Relaxed point defects in SbAsS3 (Pnma)

Each is one defect in a periodic cell, named by the atoms that it adds and removes. Nearby atoms may have rearranged, and its site needn't be the most stable one. Unless it was free, the lattice is the bulk crystal's, which may come from another functional.

One Sb vacancy (As12S36Sb11, net moment 1 μB), relaxed in r2SCAN+D4:
59
Lattice="0 -11.1252 0 -11.3078 0 0 -11.3078 -11.1252 -11.3809" pbc="T T T"
Sb -20.646 -16.643 -11.27
Sb -20.725 -12.859 -11.047
S -15.42 -20.454 -10.853
S -15.89 -16.776 -10.729
S -15.807 -13.233 -10.746
As -18.014 -18.719 -9.955
As -17.477 -15.161 -10.022
S -10.457 -14.861 -9.954
As -17.308 -11.567 -9.929
S -20.066 -20.013 -9.8
S -10.321 -18.801 -9.805
S -10.919 -11.363 -9.828
S -19.114 -16.877 -9.167
S -19.093 -12.7 -9.112
S -13.45 -18.733 -8.018
S -13.427 -14.545 -7.992
S -13.565 -11.066 -7.898
As -12.063 -12.845 -7.275
As -12.082 -9.271 -7.279
S -16.173 -16.616 -7.229
S -16.411 -12.919 -7.154
S -16.475 -9.238 -7.218
As -11.597 -16.598 -6.957
S -10.085 -14.859 -6.286
S -10.089 -7.251 -6.256
S -9.897 -11.068 -6.229
Sb -15.074 -7.42 -6.096
Sb -14.962 -14.771 -6.021
Sb -15.339 -11.052 -5.969
Sb -7.69 -12.975 -5.391
Sb -7.776 -9.203 -5.365
Sb -7.432 -5.503 -5.403
S -12.659 -12.825 -5.06
S -12.646 -9.295 -5.072
S -12.849 -5.503 -5.149
As -11.146 -11.064 -4.401
S -6.292 -7.352 -4.253
S -6.272 -14.787 -4.247
S -6.564 -11.066 -4.221
As -10.649 -14.804 -4.079
As -10.652 -7.308 -4.059
S -9.155 -5.497 -3.45
S -9.235 -13.147 -3.424
S -9.275 -8.994 -3.383
S -3.594 -7.254 -2.268
S -3.637 -11.395 -2.238
S -3.484 -3.704 -2.226
As -4.933 -2.057 -1.656
As -5.32 -5.921 -1.501
S -11.86 -1.886 -1.507
As -5.118 -9.714 -1.437
S -11.851 -5.586 -1.382
S -12.101 -9.334 -1.346
S -7.032 -7.469 -0.805
S -6.858 -11.028 -0.562
S -7.291 -3.821 -0.561
Sb -1.743 -3.751 -0.364
Sb -2.231 -7.644 -0.261
Sb -1.581 -0.152 -0.023

One Sb vacancy (As12S36Sb11, net moment 1 μB), relaxed in r2SCAN+rVV10:
59
Lattice="0 -11.1291 0 -11.2892 0 0 -11.2892 -11.1291 -11.3009" pbc="T T T"
Sb -20.601 -16.648 -11.209
Sb -20.691 -12.862 -10.993
S -15.402 -20.453 -10.772
S -15.853 -16.768 -10.652
S -15.773 -13.214 -10.667
As -17.955 -18.696 -9.864
As -17.444 -15.141 -9.943
S -10.447 -14.864 -9.892
As -17.288 -11.555 -9.855
S -10.883 -11.35 -9.767
S -20.005 -20.006 -9.666
S -10.295 -18.815 -9.749
S -19.086 -16.857 -9.095
S -19.065 -12.719 -9.045
S -13.43 -18.746 -7.977
S -13.408 -14.57 -7.95
S -13.544 -11.082 -7.859
S -16.15 -16.634 -7.185
As -12.037 -12.863 -7.238
S -16.446 -9.253 -7.178
As -12.056 -9.283 -7.238
S -16.38 -12.935 -7.111
As -11.589 -16.611 -6.934
S -10.068 -14.875 -6.258
S -9.882 -11.086 -6.201
S -10.071 -7.269 -6.226
Sb -14.94 -14.788 -5.969
Sb -15.051 -7.434 -6.046
Sb -15.308 -11.066 -5.919
Sb -7.675 -12.992 -5.372
Sb -7.429 -5.517 -5.382
Sb -7.765 -9.22 -5.349
S -12.825 -5.518 -5.11
S -12.641 -12.843 -5.022
S -12.627 -9.309 -5.028
As -11.116 -11.083 -4.358
S -6.266 -14.806 -4.218
S -6.553 -11.081 -4.195
S -6.288 -7.368 -4.226
As -10.638 -14.821 -4.048
As -10.644 -7.332 -4.029
S -9.218 -13.159 -3.396
S -9.256 -9.018 -3.354
S -9.141 -5.512 -3.42
S -3.587 -7.253 -2.273
S -3.619 -11.378 -2.237
S -3.484 -3.697 -2.222
As -4.927 -2.037 -1.657
As -5.311 -5.907 -1.506
S -11.851 -1.883 -1.506
As -5.115 -9.699 -1.441
S -11.846 -5.588 -1.382
S -12.073 -9.324 -1.345
S -7.017 -7.466 -0.794
S -6.859 -11.027 -0.572
S -7.262 -3.806 -0.574
Sb -2.221 -7.627 -0.262
Sb -1.745 -3.749 -0.348
Sb -1.585 -0.138 -0.022
